Relaxed crystal structures

ZnV4(PO4)6 (P-1), relaxed in r2SCAN+U:
{"group": "P-1", "cell": {"a": 6.153, "b": 8.151, "c": 9.34, "alpha": 109.66, "beta": 105.72, "gamma": 101.8}, "sites": [["Zn", "1a", 0, 0, 0], ["V", "2i", 0.058, 0.7163, 0.5216], ["V", "2i", 0.3725, 0.4779, 0.1162], ["P", "2i", 0.1133, 0.6103, 0.8385], ["P", "2i", 0.2082, 0.1615, 0.7559], ["P", "2i", 0.3797, 0.2443, 0.3463], ["O", "2i", 0.0059, 0.1923, 0.6418], ["O", "2i", 0.0789, 0.5453, 0.6525], ["O", "2i", 0.0983, 0.5108, 0.1468], ["O", "2i", 0.1482, 0.8101, 0.9102], ["O", "2i", 0.1956, 0.9627, 0.6966], ["O", "2i", 0.2125, 0.2322, 0.9344], ["O", "2i", 0.2326, 0.2976, 0.4569], ["O", "2i", 0.2522, 0.0544, 0.2146], ["O", "2i", 0.3285, 0.5572, 0.9224], ["O", "2i", 0.3678, 0.7272, 0.5369], ["O", "2i", 0.4191, 0.3852, 0.2728], ["O", "2i", 0.4476, 0.2816, 0.762]]}

Li5VSi2O8 (C2), relaxed in r2SCAN+U:
{"group": "C2", "cell": {"a": 7.261, "b": 7.413, "c": 6.231, "beta": 90.7}, "sites": [["Li", "2a", 0, 0, 0], ["Li", "2a", 0, 0.3519, 0], ["Li", "2b", 0, 0.3691, 0.5], ["Li", "4c", 0.1843, 0.6567, 0.7648], ["V", "2b", 0, 0.9939, 0.5], ["Si", "4c", 0.1751, 0.6652, 0.2438], ["O", "4c", 0.031, 0.5012, 0.25], ["O", "4c", 0.0421, 0.8504, 0.2566], ["O", "4c", 0.1953, 0.1676, 0.5323], ["O", "4c", 0.1966, 0.1714, 0.9631]]}

PbZnVO4(OH) (Pnma), relaxed in r2SCAN+U:
{"group": "Pnma", "cell": {"a": 7.584, "b": 6.065, "c": 9.408}, "sites": [["Pb", "4c", 0.1297, 0.25, 0.3257], ["Zn", "4a", 0, 0, 0], ["V", "4c", 0.1345, 0.25, 0.6896], ["O", "4c", 0.1458, 0.25, 0.0681], ["O", "4c", 0.3129, 0.25, 0.5734], ["O", "4c", 0.4561, 0.25, 0.9145], ["O", "8d", 0.1261, 0.0113, 0.7927], ["H", "4c", 0.2585, 0.25, 0.0169]]}

Li5VSi2O8 (P21), relaxed in r2SCAN+U:
{"group": "P2_1", "cell": {"a": 8.14, "b": 4.945, "c": 8.211, "beta": 96.8}, "sites": [["Li", "2a", 0.4266, 0.785, 0.4127], ["Li", "2a", 0.3538, 0.1638, 0.8472], ["Li", "2a", 0.0916, 0.1774, 0.0733], ["Li", "2a", 0.1771, 0.7853, 0.6726], ["Li", "2a", 0.4517, 0.1697, 0.1974], ["V", "2a", 0.051, 0.7833, 0.2932], ["Si", "2a", 0.7851, 0.7861, 0.5384], ["Si", "2a", 0.705, 0.1581, 0.9635], ["O", "2a", 0.6083, 0.675, 0.5656], ["O", "2a", 0.1603, 0.1924, 0.6415], ["O", "2a", 0.4259, 0.7724, 0.1832], ["O", "2a", 0.7158, 0.8318, 0.9639], ["O", "2a", 0.8974, 0.2674, 0.9235], ["O", "2a", 0.3237, 0.7736, 0.858], ["O", "2a", 0.0656, 0.1777, 0.3205], ["O", "2a", 0.7944, 0.1211, 0.5439]]}

NiV4(PO4)6 (P-1), relaxed in r2SCAN+U:
{"group": "P-1", "cell": {"a": 6.153, "b": 8.103, "c": 9.305, "alpha": 109.16, "beta": 105.57, "gamma": 102.19}, "sites": [["Ni", "1a", 0, 0, 0], ["V", "2i", 0.0586, 0.716, 0.5198], ["V", "2i", 0.3742, 0.4786, 0.1173], ["P", "2i", 0.1143, 0.6125, 0.8395], ["P", "2i", 0.2057, 0.1592, 0.7578], ["P", "2i", 0.3791, 0.2435, 0.3482], ["O", "2i", 0.0044, 0.1928, 0.6454], ["O", "2i", 0.0795, 0.5476, 0.6533], ["O", "2i", 0.0988, 0.5092, 0.1458], ["O", "2i", 0.1521, 0.813, 0.9123], ["O", "2i", 0.1954, 0.9606, 0.695], ["O", "2i", 0.211, 0.2256, 0.9367], ["O", "2i", 0.2323, 0.2972, 0.4591], ["O", "2i", 0.2503, 0.054, 0.2162], ["O", "2i", 0.3276, 0.5565, 0.9222], ["O", "2i", 0.3691, 0.7285, 0.5349], ["O", "2i", 0.4206, 0.3863, 0.2749], ["O", "2i", 0.4457, 0.2814, 0.7638]]}

PbZnVO4(OH) (P212121), relaxed in r2SCAN+U:
{"group": "P2_12_12_1", "cell": {"a": 7.583, "b": 6.072, "c": 9.398}, "sites": [["Pb", "4a", 0.129, 0.2673, 0.5757], ["Zn", "4a", 0.008, -0.0049, 0.254], ["V", "4a", 0.134, 0.2426, 0.9393], ["O", "4a", 0.1453, 0.2543, 0.3178], ["O", "4a", 0.3124, 0.2543, 0.8234], ["O", "4a", 0.4566, 0.2847, 0.1651], ["O", "4a", 0.1368, 0.0097, 0.0472], ["O", "4a", 0.1145, 0.4854, 0.0373], ["H", "4a", 0.2581, 0.2607, 0.2668]]}
